Relaxed surfaces of BaZnSnS4 (Fdd2)

Miller indices refer to the conventional cell with roughly a = 21.5 Å, b = 22.0 Å, c = 12.7 Å. A slab's termination, or an adsorbate's site, needn't be the most stable one. Unless it was free, the lattice is the bulk crystal's, which may come from another functional.

A (221) slab (32 Ba, 128 S, 32 Sn and 32 Zn atoms), relaxed in r2SCAN+rVV10 with the first 112 atoms held:
224
Lattice="15.2952 0 0 0.3371 29.629 0 0 0 31.0678" pbc="T T F"
Sn 3.171 9.364 12.407
Sn 8.723 13.187 12.605
S 13.11 4.464 12.658
S 13.206 19.437 12.653
S 5.297 19.691 12.743
S 6.617 12.036 12.805
S 14.277 12.048 12.803
S 6.788 26.836 12.826
S 14.417 26.849 12.84
S 5.16 4.526 12.905
Zn 12.018 21.376 12.88
Sn 0.587 28.768 12.901
S 6.57 1.399 13.119
Ba 0.169 6.629 13.073
Ba 4.12 14.06 13.074
Ba 7.985 21.481 13.051
Ba 11.849 28.861 13.052
Sn 15.382 14.15 13.228
Zn 3.952 21.584 13.224
S 14.176 1.087 13.345
S 5.272 8.624 13.334
S 12.93 8.645 13.324
S 5.422 23.452 13.349
S 13.094 23.464 13.308
S 6.536 16.205 13.434
Zn 10.857 7.473 13.513
S 14.107 16.124 13.569
Zn 8.863 26.145 13.769
Sn 7.247 28.868 14.043
Sn 4.982 17.877 14.242
S 9.341 9.139 14.271
S 1.618 9.296 14.262
S 2.731 1.89 14.444
S 10.518 16.73 14.449
S 1.583 24.394 14.402
S 10.354 1.932 14.453
Zn 0.449 11.245 14.506
S 2.881 16.711 14.462
Sn 11.827 3.84 14.556
S 9.273 24.048 14.572
Ba 7.816 3.949 14.688
Ba 11.71 11.314 14.663
Ba 0.337 18.727 14.711
Ba 4.259 26.173 14.738
Sn 3.805 4.015 14.847
S 10.672 20.917 14.777
Zn 15.52 26.28 14.872
S 10.472 5.795 15.012
S 1.553 13.307 14.952
S 9.181 13.314 14.97
S 2.763 20.878 15.044
S 1.693 28.161 14.958
S 9.352 28.153 14.967
Zn 7.106 12.158 15.141
S 2.522 5.985 15.182
Zn 12.592 16.015 15.397
Sn 10.987 18.744 15.681
S 5.631 13.844 15.932
Sn 1.244 22.567 15.88
S 5.727 28.817 15.927
S 13.114 29.071 16.018
S 6.6 6.6 16.115
S 14.267 6.587 16.1
S 6.798 21.429 16.077
S 14.434 21.416 16.08
Zn 4.202 1.128 16.154
Sn 8.066 8.519 16.175
S 12.976 13.906 16.18
Ba 0.169 1.232 16.325
Ba 4.033 8.612 16.327
Ba 7.985 16.01 16.348
Ba 11.936 23.44 16.349
S 14.386 10.779 16.393
Zn 11.431 1.335 16.498
Sn 7.903 23.53 16.502
S 5.278 3.215 16.582
S 12.901 3.203 16.623
S 6.697 10.467 16.619
S 5.451 18.025 16.599
S 13.088 18.005 16.609
S 14.352 25.585 16.709
Zn 3.378 16.853 16.787
S 6.628 25.504 16.844
Zn 1.047 5.896 17.043
Sn 14.726 8.619 17.318
S 1.862 18.52 17.545
S 9.434 18.677 17.537
Sn 12.798 27.257 17.516
S 9.062 4.145 17.676
S 2.875 11.312 17.727
S 10.547 11.27 17.718
S 3.039 26.11 17.723
S 10.697 26.092 17.737
S 1.456 3.8 17.847
Sn 4.348 13.22 17.83
Zn 8.265 20.626 17.78
Ba 4.231 20.694 17.938
Ba 11.738 5.924 18.012
Ba 0.337 13.33 17.963
Ba 8.153 28.107 17.985
S 2.856 0.668 18.052
Zn 7.704 6.032 18.146
Sn 11.622 13.395 18.121
S 1.536 7.904 18.242
S 9.172 7.913 18.232
S 1.702 22.694 18.245
S 9.369 22.688 18.227
S 10.242 0.629 18.319
S 2.993 15.175 18.286
Zn 14.923 21.538 18.415
S 10.339 15.365 18.456
Zn 5.113 25.396 18.671
S 9.27 4.061 7.951
S 10.289 27.725 7.965
S 10.615 2.527 8.346
Sn 10.339 0.115 9.199
Zn 12.03 27.05 9.401
S 12.811 10.446 9.54
S 6.393 2.588 9.595
S 14.33 17.591 9.576
S 6.158 24.318 9.596
S 12.948 25.018 9.627
S 14.554 21.726 9.748
Ba 7.666 26.991 9.812
Ba 15.416 12.216 9.923
Sn 7.659 4.554 9.967
Ba 11.676 4.911 10.003
S 5.358 28.988 10.021
S 12.872 29.16 9.98
S 14.08 6.869 10.114
S 6.534 6.652 10.207
S 13.057 14.148 10.215
Zn 11.941 12.324 10.588
Sn 14.781 19.665 10.776
Zn 3.628 27.925 10.779
Sn 12.606 8.507 10.915
Zn 0.631 16.871 11.016
S 1.818 29.361 10.978
S 2.765 7.392 11.135
S 9.3 29.525 11.132
S 10.369 7.479 11.161
S 9.016 15.042 11.176
S 10.53 22.147 11.213
S 2.914 22.239 11.203
Sn 4.494 24.06 11.184
Zn 7.832 1.836 11.26
Ba 3.793 1.963 11.345
S 1.482 14.772 11.335
Ba 11.779 16.862 11.302
S 2.933 11.511 11.438
Ba 0.332 24.126 11.396
Ba 7.775 9.257 11.538
Sn 11.638 24.231 11.496
S 9.127 3.835 11.738
S 9.265 18.846 11.733
S 3.022 25.975 11.688
S 1.417 4.028 11.751
S 10.199 11.457 11.778
S 1.532 18.813 11.798
S 10.318 26.23 11.868
Zn 4.788 6.602 11.957
Zn 8.238 17 12.168
Zn 14.993 2.943 12.408
Zn 12.453 10.622 18.914
Sn 3.561 28.117 18.913
Sn 8.715 2.35 19.21
S 13.205 8.565 19.236
S 13.435 23.275 19.181
S 5.338 8.764 19.271
S 6.636 1.151 19.413
S 14.329 1.229 19.383
Ba 7.81 10.502 19.421
S 14.38 16.089 19.354
S 6.795 16.084 19.464
Sn 0.589 18.091 19.498
S 5.413 23.299 19.484
Ba 4.19 3.396 19.576
Ba 11.832 18.238 19.562
Ba 0.58 25.396 19.592
Zn 4.012 10.582 19.693
S 6.91 20.188 19.742
Sn 0.08 3.419 19.805
S 5.651 27.392 19.833
S 5.427 12.595 19.927
S 13.069 12.601 19.873
S 13.226 27.366 19.915
S 6.656 5.325 20.04
S 14.471 19.93 19.993
Zn 8.953 15.795 20.125
Zn 10.994 26.422 20.069
S 13.89 5.155 20.348
Sn 11.456 22.789 20.329
Zn 1.009 0.588 20.429
Sn 7.23 18.108 20.819
S 2.022 28.115 20.821
S 2.958 20.655 20.893
S 9.526 28.056 20.93
Ba 11.657 0.411 20.978
S 3.044 5.924 20.993
Zn 0.448 15.438 21.008
Sn 5.211 7.024 21.147
Ba 0.498 7.527 21.148
Ba 4.246 15.417 21.136
S 10.602 20.783 21.076
S 1.584 13.497 21.214
S 1.627 2.52 21.442
Sn 3.942 22.832 21.393
Ba 7.913 22.86 21.376
Zn 7.668 0.499 21.466
S 1.704 17.246 21.506
S 10.645 24.648 21.511
S 9.243 2.305 21.554
S 2.865 9.921 21.611
S 9.394 17.377 21.644
Sn 1.012 11.298 21.893
S 2.636 24.71 21.896
Zn 4.712 19.993 22.164
S 14.397 10.284 22.523
S 5.583 17.939 22.552
Ba 4.627 27.102 22.692
S 7.024 25.396 22.806
S 5.425 21.939 23.105
Sn 8.574 27.253 23.25
S 6.917 29.19 23.186

A (351) slab (24 Ba, 96 S, 24 Sn and 24 Zn atoms), relaxed in r2SCAN+rVV10 with the first 69 atoms held:
168
Lattice="19.8735 0 0 6.3967 20.8747 0 0 0 28.1023" pbc="T T F"
S 12.701 0.21 11.743
S 15.922 10.641 11.776
S 9.996 2.752 11.922
S 19.945 2.766 11.906
Zn 14.205 5.701 11.877
S 13.202 13.21 11.911
S 23.149 13.22 11.919
Zn 17.414 16.135 11.892
Ba 22.222 16.334 12.03
Ba 19.042 5.858 12.059
Zn 3.967 6.09 12.183
Sn 2.388 2.45 12.484
Zn 7.003 17.421 12.474
Sn 5.419 13.87 12.817
Ba 10.232 14.031 12.936
Ba 7.057 3.615 12.974
S 16.035 6.675 13.049
S 19.243 17.147 13.046
Zn 10.904 0.912 13.131
S 6.096 6.723 13.056
Zn 14.094 11.352 13.119
S 9.302 17.14 13.061
S 12.283 6.029 13.227
S 6.498 19.616 13.232
S 15.501 16.46 13.256
S 12.979 9.387 13.443
S 3.263 9.696 13.367
S 5.295 16.219 13.396
S 2.081 6.124 13.475
S 16.204 19.816 13.484
Sn 11.059 4.041 13.662
S 9.161 8.629 13.695
S 19.081 8.644 13.71
Sn 14.258 14.479 13.663
S 12.371 19.1 13.697
S 22.266 19.104 13.723
Ba 14.924 1.357 13.803
Ba 18.143 11.759 13.83
Zn 22.977 11.987 13.956
Zn 19.619 2.442 14.25
Sn 21.408 8.344 14.272
Sn 24.423 19.769 14.581
Ba 6.209 9.519 14.712
Ba 9.381 19.931 14.676
Sn 11.017 9.673 14.834
S 2.031 2.147 14.851
S 11.984 2.166 14.855
S 5.216 12.606 14.865
S 15.165 12.585 14.852
Sn 14.231 20.106 14.858
S 12.414 15.244 15.033
S 17.892 1.246 15.144
S 19.145 4.628 15.054
S 9.241 4.799 15.07
S 21.077 12.026 15.226
S 22.304 15.584 15.184
S 10.996 11.998 15.32
S 7.82 1.553 15.353
S 5.1 4.123 15.488
S 15.047 4.133 15.496
Zn 9.312 7.048 15.469
S 8.291 14.539 15.499
S 18.24 14.553 15.483
Zn 12.5 17.488 15.454
Ba 14.12 7.247 15.607
Ba 17.337 17.646 15.635
Zn 22.135 17.878 15.76
Zn 18.774 8.333 16.051
Sn 20.556 14.237 16.061
S 11.366 9.346 8.09
S 12.295 13.043 8.081
S 8.287 11.965 8.276
S 5.244 1.502 8.374
S 14.865 1.514 8.456
S 18.126 11.957 8.466
Ba 4.616 4.476 8.649
Ba 7.614 14.848 8.681
S 9.304 0.622 8.805
Sn 10.659 11.411 8.804
Zn 12.384 15.003 9.219
Ba 11.886 2.464 9.425
S 11.203 5.384 9.392
Ba 15.235 13.051 9.433
Sn 7.408 1.758 9.495
Zn 9.084 5.621 9.482
S 8.178 7.745 9.483
S 14.301 15.952 9.514
S 17.639 4.426 9.596
S 20.842 14.93 9.555
S 11.291 18.899 9.598
S 7.325 4.216 9.794
S 10.243 15.33 9.948
S 21.153 18.553 9.919
S 18.009 8.122 9.965
Zn 18.413 10.311 10.022
Zn 21.539 20.745 10.008
Sn 16.052 2.85 10.105
S 14.124 7.218 10.094
S 4.116 7.316 10.098
Sn 19.327 13.293 10.105
S 17.278 17.662 10.106
S 7.325 17.779 10.101
Zn 4.774 0.227 10.329
Ba 23.002 10.444 10.439
Zn 7.959 11.494 10.548
Ba 26.103 20.868 10.473
Sn 9.722 17.566 10.726
Ba 11.186 8.156 10.907
Ba 14.394 18.697 10.907
Sn 6.368 7.938 10.976
Sn 15.929 8.262 11.202
S 10.156 11.296 11.238
Sn 19.1 18.713 11.189
S 16.84 0.8 11.325
S 20.119 11.266 11.319
S 6.135 10.319 11.408
S 2.793 0.276 11.514
S 7.347 13.697 11.461
S 6.665 0.802 11.596
S 14.207 3.446 11.576
S 4.1 3.834 11.569
S 17.486 13.894 11.597
Sn 17.228 4.944 16.401
Ba 2.224 4.919 16.553
S 11.168 8.041 16.59
Ba 5.399 15.336 16.615
S 14.377 18.459 16.597
Zn 5.957 2.268 16.728
S 21.014 8.127 16.665
Zn 9.138 12.682 16.724
S 24.207 18.548 16.662
S 7.41 7.35 16.89
S 18.247 10.649 16.854
S 10.588 17.771 16.871
S 7.43 20.071 16.945
S 17.025 7.23 17.028
S 4.223 9.639 16.965
S 4.667 0.446 17.101
S 20.227 17.886 17.108
Ba 9.861 2.63 17.239
Zn 15.376 2.757 17.248
S 7.813 10.903 17.16
S 15.212 0.526 17.307
Sn 6.182 5.368 17.292
Sn 16.002 11.201 17.266
Ba 12.951 13.153 17.35
Sn 9.343 15.797 17.303
S 14.03 10.039 17.391
Sn 19.66 20.119 17.45
S 17.417 20.465 17.627
Zn 18.053 13.696 17.664
Sn 2.569 0.699 18.242
Ba 18.663 0.757 18.194
Ba 21.736 11.098 18.159
Sn 5.699 11.16 18.288
S 1.244 2.662 18.431
S 7.14 3.459 18.401
S 17.113 3.573 18.414
S 20.181 13.95 18.429
S 4.308 13.082 18.48
S 10.228 13.887 18.459
S 16.06 13.204 18.574
S 4.327 6.062 18.673
Zn 4.942 8.208 18.694
S 7.502 16.509 18.697
Zn 8.115 18.646 18.688
S 5.571 9.731 20.208
S 8.775 20.18 20.18

A (153) slab (32 Ba, 128 S, 32 Sn and 32 Zn atoms), relaxed in r2SCAN+rVV10 with the first 105 atoms held:
224
Lattice="19.8735 0 0 1.4457 24.8049 0 0 0 29.9986" pbc="T T F"
Ba 1.68 10.758 12.203
Sn 16.74 10.956 12.236
S 2.459 17.526 12.226
Sn 7.51 23.372 12.216
S 11.698 5.102 12.257
S 12.251 17.478 12.311
Zn 8.517 1.714 12.449
Sn 5.706 9.924 12.384
Zn 19.169 14.123 12.439
S 13.752 8.062 12.641
S 4.518 20.481 12.617
S 3.862 8.407 12.781
Zn 10.454 15.991 12.767
Ba 3.863 2.787 12.925
Ba 14.474 15.198 12.911
S 14.234 20.64 12.892
S 0.884 1.491 13.043
Zn 18.928 3.024 12.973
S 10.816 1.485 13.059
S 1.581 13.895 13.068
S 11.533 13.879 13.057
S 9.688 8.561 13.591
S 19.612 8.558 13.613
Sn 12.272 19.439 13.65
S 10.416 20.984 13.614
S 20.336 20.962 13.613
S 17.016 1.816 13.684
Ba 16.673 7.201 13.719
Ba 7.464 19.634 13.677
S 7.37 13.944 13.844
Sn 0.802 6.41 13.888
S 17.442 14.308 13.92
S 6.81 1.881 13.955
Sn 12.004 8.362 14.22
Sn 2.789 20.765 14.219
S 18.857 4.87 14.318
Zn 5.542 12.483 14.261
S 8.888 5 14.43
Zn 14.426 11.439 14.384
S 9.358 17.102 14.432
S 19.525 17.422 14.402
Zn 5.222 23.833 14.396
Ba 9.591 11.688 14.461
S 7.351 22.765 14.545
Ba 20.297 24.083 14.477
Zn 15.46 24.323 14.465
S 6.613 10.379 14.573
S 16.538 10.355 14.567
S 17.29 22.804 14.575
S 4.79 5.024 15.093
S 14.716 5.038 15.095
S 5.524 17.444 15.096
S 15.419 17.423 15.111
Ba 11.747 3.729 15.213
Sn 6.933 3.927 15.246
S 12.525 10.497 15.236
Sn 7.385 15.91 15.175
Ba 2.534 16.163 15.175
Sn 17.576 16.343 15.226
S 13.538 23.123 15.164
S 2.444 10.449 15.321
S 3.337 22.878 15.267
Sn 15.772 2.895 15.394
Zn 9.362 7.094 15.449
Zn 20.029 19.49 15.459
S 14.585 13.452 15.627
S 3.945 1.033 15.651
S 13.928 1.378 15.792
Zn 0.647 8.962 15.777
Ba 4.667 8.169 15.921
S 4.427 13.611 15.903
Ba 15.375 20.563 15.935
Zn 10.567 20.8 15.983
S 1.726 6.85 16.067
S 11.647 6.866 16.078
S 2.455 19.261 16.069
S 12.396 19.267 16.053
S 9.805 1.529 16.623
S 19.755 1.532 16.601
S 10.529 13.933 16.623
S 20.482 13.955 16.624
Ba 6.866 0.172 16.729
Sn 2.465 12.41 16.66
Ba 17.53 12.605 16.687
S 8.655 19.592 16.694
S 17.437 6.915 16.854
S 7.635 7.278 16.931
Sn 12.314 24.186 16.898
S 18.322 19.657 16.965
Sn 2.197 1.333 17.23
Sn 12.856 13.736 17.229
Zn 15.609 5.454 17.272
S 10.496 22.646 17.328
Zn 4.618 4.41 17.394
S 19.424 10.073 17.442
S 9.718 10.393 17.412
Zn 15.288 16.804 17.406
S 20.4 22.776 17.44
Ba 19.658 4.659 17.471
Ba 10.49 17.054 17.488
Zn 5.653 17.294 17.475
S 6.731 3.326 17.577
S 16.679 3.35 17.583
S 17.418 15.736 17.555
S 7.483 15.775 17.585
S 14.305 3.331 8.366
S 17.603 6.301 8.501
S 13.561 6.801 9.132
S 12.002 12.597 9.191
Sn 15.526 5.489 9.323
S 2.161 24.46 9.346
Ba 0.741 5.423 9.428
S 3.649 14.749 9.625
S 13.118 2.258 9.693
S 2.701 2.95 9.858
Zn 18.261 8.143 9.914
Ba 13.234 9.905 10.006
S 0.536 8.347 10.077
S 10.59 8.443 10.065
S 1.557 20.853 10.069
Ba 4.328 22.215 10.082
Zn 20.669 22.858 10.29
S 8.902 3.124 10.528
Sn 0.885 1.672 10.604
S 18.771 3.149 10.612
Zn 9.051 9.877 10.616
S 9.525 15.572 10.647
S 19.557 15.571 10.61
S 6.94 8.878 10.673
Ba 15.94 1.825 10.761
Sn 10.604 13.444 10.823
Ba 6.523 14.529 10.813
S 17.082 20.888 10.798
S 16.394 8.922 10.917
S 7.301 21.417 10.918
Sn 2.007 15.343 11.132
Sn 11.171 3.044 11.178
Ba 8.674 6.266 11.341
Ba 19.433 18.65 11.341
Zn 13.469 6.161 11.353
S 8.705 11.962 11.367
S 19.116 24.076 11.432
S 18.696 12.005 11.459
S 9.515 24.451 11.485
S 5.896 4.901 11.714
S 15.517 4.896 11.659
S 16.528 17.304 11.743
S 6.579 17.426 11.684
Zn 15.734 19.29 11.836
Zn 4.573 18.147 11.988
Zn 4.329 6.31 12.134
S 14.58 12.037 12.113
S 4.649 12.062 12.111
Sn 17.181 22.805 12.146
S 15.342 24.42 12.099
S 5.343 24.496 12.139
S 2.129 5.351 12.249
Ba 12.283 23.216 12.223
S 6.336 22.723 18.03
S 5.537 10.312 18.125
S 3.758 16.025 18.147
S 2.677 3.484 18.217
Sn 17.439 8.884 18.2
Sn 7.769 9.337 18.228
Ba 12.681 9.374 18.186
S 15.641 10.51 18.159
Ba 3.392 21.396 18.159
S 16.341 22.832 18.154
Zn 21.211 24.686 18.19
S 12.51 3.471 18.323
S 13.39 15.884 18.285
Sn 18.476 21.636 18.287
Zn 10.152 12.475 18.437
Sn 7.363 20.515 18.449
Sn 12.296 5.81 18.645
Ba 14.634 1.138 18.702
Zn 10.639 2.059 18.734
S 4.749 6.46 18.664
S 15.415 18.928 18.798
S 14.472 6.659 18.866
Ba 5.398 13.409 18.912
S 5.518 19.094 18.894
Zn 20.443 13.66 18.974
S 2.52 12.196 19.083
S 3.364 24.606 19.112
S 13.202 24.736 19.116
S 12.45 12.328 19.163
Sn 2.226 17.071 19.554
S 11.413 19.335 19.627
Ba 7.734 5.808 19.712
S 10.696 7.087 19.691
S 0.604 6.745 19.756
S 18.593 12.548 19.834
Ba 18.316 17.827 19.787
S 1.535 19.239 19.838
S 8.388 12.647 19.884
Zn 7.549 23.16 19.866
Zn 5.289 8.99 20.032
Zn 16.022 21.457 20.037
S 9.066 24.791 20.027
Sn 7.313 2.345 20.175
Sn 2.894 6.557 20.253
Ba 0.621 9.938 20.331
Zn 16.608 10.984 20.33
Sn 8.248 14.972 20.265
Ba 11.3 22.4 20.315
S 9.53 3.159 20.371
S 20.551 15.538 20.397
S 10.522 15.588 20.508
Sn 13.719 19.145 20.457
S 7.527 8.769 20.564
S 17.568 8.841 20.589
S 18.214 21.069 20.601
S 8.369 21.183 20.584
S 5.729 3.636 21.145
Ba 13.966 14.52 21.1
S 6.269 15.69 21.099
Zn 11.262 17.588 21.091
S 16.61 15.818 21.201
S 3.476 8.692 21.303
S 14.17 21.359 21.309
S 15.715 12.205 21.964
Sn 17.777 13.773 22.054
S 13.223 17.579 22.208

A (153) slab (32 Ba, 128 S, 32 Sn and 32 Zn atoms), relaxed in r2SCAN+rVV10 with the first 105 atoms held:
224
Lattice="19.8735 0 0 1.4457 24.8049 0 0 0 29.9986" pbc="T T F"
Ba 1.68 10.758 12.203
Sn 16.74 10.956 12.236
S 2.459 17.526 12.226
Sn 7.51 23.372 12.216
S 11.698 5.102 12.257
S 12.251 17.478 12.311
Zn 8.517 1.714 12.449
Sn 5.706 9.924 12.384
Zn 19.169 14.123 12.439
S 13.752 8.062 12.641
S 4.518 20.481 12.617
S 3.862 8.407 12.781
Zn 10.454 15.991 12.767
Ba 3.863 2.787 12.925
Ba 14.474 15.198 12.911
S 14.234 20.64 12.892
S 0.884 1.491 13.043
Zn 18.928 3.024 12.973
S 10.816 1.485 13.059
S 1.581 13.895 13.068
S 11.533 13.879 13.057
S 9.688 8.561 13.591
S 19.612 8.558 13.613
Sn 12.272 19.439 13.65
S 10.416 20.984 13.614
S 20.336 20.962 13.613
S 17.016 1.816 13.684
Ba 16.673 7.201 13.719
Ba 7.464 19.634 13.677
S 7.37 13.944 13.844
Sn 0.802 6.41 13.888
S 17.442 14.308 13.92
S 6.81 1.881 13.955
Sn 12.004 8.362 14.22
Sn 2.789 20.765 14.219
S 18.857 4.87 14.318
Zn 5.542 12.483 14.261
S 8.888 5 14.43
Zn 14.426 11.439 14.384
S 9.358 17.102 14.432
S 19.525 17.422 14.402
Zn 5.222 23.833 14.396
Ba 9.591 11.688 14.461
S 7.351 22.765 14.545
Ba 20.297 24.083 14.477
Zn 15.46 24.323 14.465
S 6.613 10.379 14.573
S 16.538 10.355 14.567
S 17.29 22.804 14.575
S 4.79 5.024 15.093
S 14.716 5.038 15.095
S 5.524 17.444 15.096
S 15.419 17.423 15.111
Ba 11.747 3.729 15.213
Sn 6.933 3.927 15.246
S 12.525 10.497 15.236
Sn 7.385 15.91 15.175
Ba 2.534 16.163 15.175
Sn 17.576 16.343 15.226
S 13.538 23.123 15.164
S 2.444 10.449 15.321
S 3.337 22.878 15.267
Sn 15.772 2.895 15.394
Zn 9.362 7.094 15.449
Zn 20.029 19.49 15.459
S 14.585 13.452 15.627
S 3.945 1.033 15.651
S 13.928 1.378 15.792
Zn 0.647 8.962 15.777
Ba 4.667 8.169 15.921
S 4.427 13.611 15.903
Ba 15.375 20.563 15.935
Zn 10.567 20.8 15.983
S 1.726 6.85 16.067
S 11.647 6.866 16.078
S 2.455 19.261 16.069
S 12.396 19.267 16.053
S 9.805 1.529 16.623
S 19.755 1.532 16.601
S 10.529 13.933 16.623
S 20.482 13.955 16.624
Ba 6.866 0.172 16.729
Sn 2.465 12.41 16.66
Ba 17.53 12.605 16.687
S 8.655 19.592 16.694
S 17.437 6.915 16.854
S 7.635 7.278 16.931
Sn 12.314 24.186 16.898
S 18.322 19.657 16.965
Sn 2.197 1.333 17.23
Sn 12.856 13.736 17.229
Zn 15.609 5.454 17.272
S 10.496 22.646 17.328
Zn 4.618 4.41 17.394
S 19.424 10.073 17.442
S 9.718 10.393 17.412
Zn 15.288 16.804 17.406
S 20.4 22.776 17.44
Ba 19.658 4.659 17.471
Ba 10.49 17.054 17.488
Zn 5.653 17.294 17.475
S 6.731 3.326 17.577
S 16.679 3.35 17.583
S 17.418 15.736 17.555
S 7.483 15.775 17.585
S 14.301 3.331 8.363
S 17.601 6.297 8.496
S 13.558 6.801 9.133
S 12.009 12.598 9.194
Sn 15.521 5.487 9.32
S 2.16 24.457 9.344
Ba 0.741 5.413 9.429
S 3.648 14.755 9.624
S 13.12 2.26 9.697
S 2.699 2.942 9.85
Zn 18.253 8.135 9.903
Ba 13.24 9.899 10.011
S 0.529 8.347 10.077
S 10.586 8.444 10.053
S 1.557 20.853 10.07
Ba 4.332 22.22 10.083
Zn 20.669 22.858 10.291
S 8.902 3.124 10.527
Sn 0.883 1.669 10.606
S 18.77 3.145 10.61
Zn 9.047 9.874 10.615
S 9.524 15.57 10.646
S 19.556 15.572 10.608
S 6.938 8.879 10.67
Ba 15.941 1.824 10.763
Sn 10.606 13.443 10.824
Ba 6.526 14.521 10.816
S 17.085 20.886 10.8
S 16.393 8.923 10.914
S 7.3 21.415 10.917
Sn 2.006 15.344 11.135
Sn 11.17 3.044 11.179
Ba 8.67 6.264 11.349
Ba 19.432 18.651 11.345
Zn 13.47 6.16 11.356
S 8.707 11.961 11.361
S 19.115 24.074 11.431
S 18.696 12.007 11.457
S 9.513 24.451 11.48
S 5.884 4.903 11.675
S 15.518 4.896 11.656
S 16.526 17.305 11.737
S 6.575 17.428 11.674
Zn 15.732 19.292 11.834
Zn 4.571 18.153 11.989
Zn 4.324 6.311 12.131
S 14.58 12.038 12.112
S 4.649 12.063 12.108
Sn 17.18 22.805 12.147
S 15.341 24.418 12.098
S 5.342 24.494 12.136
S 2.126 5.352 12.243
Ba 12.281 23.218 12.227
S 6.34 22.721 18.035
S 5.534 10.302 18.113
S 3.764 16.014 18.149
S 2.675 3.478 18.211
Sn 17.453 8.873 18.214
Sn 7.764 9.333 18.235
Ba 12.677 9.365 18.185
S 15.647 10.501 18.164
Ba 3.395 21.402 18.162
S 16.342 22.835 18.155
Zn 21.21 24.689 18.19
S 12.505 3.468 18.324
S 13.39 15.885 18.283
Sn 18.476 21.64 18.285
Zn 10.151 12.468 18.434
Sn 7.363 20.513 18.451
Ba 14.631 1.15 18.706
Zn 10.632 2.06 18.738
Sn 12.291 5.805 18.663
S 4.718 6.479 18.673
S 15.421 18.922 18.794
S 14.467 6.655 18.866
Ba 5.399 13.377 18.921
S 5.515 19.093 18.892
Zn 20.454 13.651 18.977
S 2.515 12.191 19.08
S 3.363 24.597 19.108
S 13.202 24.734 19.115
S 12.452 12.327 19.162
Sn 2.229 17.068 19.545
S 11.422 19.341 19.618
Ba 7.681 5.805 19.705
S 0.649 6.741 19.665
S 10.679 7.082 19.682
S 18.605 12.532 19.835
Ba 18.328 17.84 19.77
S 1.535 19.235 19.827
S 8.399 12.647 19.894
Zn 7.561 23.156 19.868
Zn 5.238 8.86 19.96
Zn 16.027 21.471 20.045
S 9.081 24.783 20.019
Sn 7.311 2.336 20.187
Ba 0.692 9.826 20.31
Zn 16.604 10.957 20.334
Sn 8.245 14.971 20.266
Ba 11.301 22.406 20.317
S 9.524 3.161 20.375
Sn 2.902 6.409 20.403
S 20.549 15.54 20.39
S 10.518 15.602 20.515
Sn 13.726 19.148 20.451
S 7.5 8.755 20.555
S 17.574 8.841 20.604
S 18.218 21.068 20.599
S 8.373 21.173 20.583
S 5.691 3.602 21.125
Ba 13.921 14.524 21.096
S 6.266 15.686 21.097
Zn 11.26 17.604 21.088
S 16.586 15.825 21.174
S 3.481 8.658 21.322
S 14.176 21.358 21.311
S 15.705 12.213 21.948
Sn 17.742 13.774 21.978
S 13.225 17.582 22.202

A (311) slab (16 Ba, 64 S, 16 Sn and 16 Zn atoms), relaxed in r2SCAN+rVV10 with the first 45 atoms held:
112
Lattice="12.6413 0 0 -3.0885 19.632 0 0 0 28.7852" pbc="T T F"
S -0.053 4.385 12.198
S 6.3 4.562 12.21
S -1.526 14.358 12.223
S 10.919 1.193 12.399
S 4.876 14.665 12.419
S 3.163 11.315 12.533
S 4.64 1.456 12.688
S 9.452 11.254 12.699
Zn 7.086 6.594 12.9
S 3.11 7.115 12.9
S 9.415 7.093 12.888
Zn -0.763 16.402 12.905
S 1.562 16.942 12.887
S 7.883 16.953 12.905
Ba 7.82 1.852 13.163
Ba -0.02 11.625 13.165
Zn 5.558 16.718 13.391
Zn 1.008 7.688 13.879
Sn 3.693 13.239 13.904
Sn 11.823 4.286 14.444
Ba 4.684 9.344 14.622
Ba 9.507 19.172 14.639
S 3.13 4.011 14.924
S 9.47 4.041 14.916
S 1.589 13.844 14.906
S 7.91 13.85 14.914
Zn 4.144 1.858 14.977
Zn 8.908 11.68 14.973
S 6.39 6.655 15.166
S 1.504 9.617 15.177
S -1.444 16.456 15.175
S 9.526 0.262 15.399
S -0.087 6.387 15.402
S 7.783 9.774 15.534
S 4.795 16.511 15.535
S -0.039 19.569 15.548
S -0.09 2.521 15.924
S 6.247 2.519 15.899
Sn 5.236 4.704 15.874
S -1.637 12.32 15.903
S 4.684 12.319 15.902
Sn 10.014 14.52 15.874
Ba 9.459 7.055 16.134
Ba 1.617 16.825 16.139
Zn 10.223 2.308 16.375
Sn 5.453 13.057 8.128
Zn 7.171 16.914 8.819
S 4.863 3.447 8.905
Ba 6.268 8.584 8.945
S 3.138 13.112 8.92
Ba -1.427 18.735 8.881
S 8.122 6.014 9.028
S 9.457 13.312 8.965
S 0.022 15.916 8.956
S 7.994 18.848 9.143
S 5.967 15.284 9.321
S 3.285 9.366 9.389
S 1.491 6.065 9.482
S 9.418 9.222 9.569
S 1.644 19.023 9.588
Zn 5.685 1.446 9.653
Zn 10.344 11.29 9.652
S 1.54 1.914 9.871
Sn 6.947 4.169 9.889
S -0.089 11.801 9.92
Sn -1.035 14.022 9.858
S 7.913 1.944 9.973
S 6.25 11.575 9.965
Ba 11.114 6.455 10.245
Ba 2.968 16.012 10.204
Zn 3.869 11.414 10.351
Sn 2.067 7.911 10.838
Zn -0.083 2.23 11.248
Ba 3.104 4.146 11.495
Sn 7.147 18.736 11.474
Ba 7.878 13.871 11.665
S 4.804 18.392 11.825
S 0.001 8.629 11.949
Sn 8.697 9.157 11.898
S -1.533 18.413 11.931
Sn 0.817 18.991 11.896
S 6.345 8.634 11.972
Zn 2.661 13.135 16.982
Sn 5.342 18.42 16.982
Sn 0.957 9.646 17.485
Ba 1.651 4.626 17.625
Ba 6.247 14.525 17.661
S 3.208 19.121 17.727
S 9.54 19.107 17.825
Sn 2.35 0.073 17.892
S 4.781 9.24 17.869
S 11.144 9.293 17.856
Sn 7.115 9.905 17.881
S 4.799 5.185 18.218
S 3.178 14.973 18.186
S 9.575 15.015 18.217
Zn -2.151 17.077 18.211
Zn 5.757 7.222 18.255
S 1.419 11.77 18.446
S 9.386 2.068 18.513
S 11.205 5.344 18.571
S 6.705 17.535 18.677
Zn -0.669 7.439 18.834
S 1.565 7.711 18.841
S 7.901 7.787 18.813
S -0.022 17.594 18.833
S 3 2.093 18.901
S 7.815 11.92 18.852
Ba 6.109 2.253 19.039
Ba -1.738 12.218 18.959
Sn 9.399 4.159 19.543
S 7.658 4.575 20.908
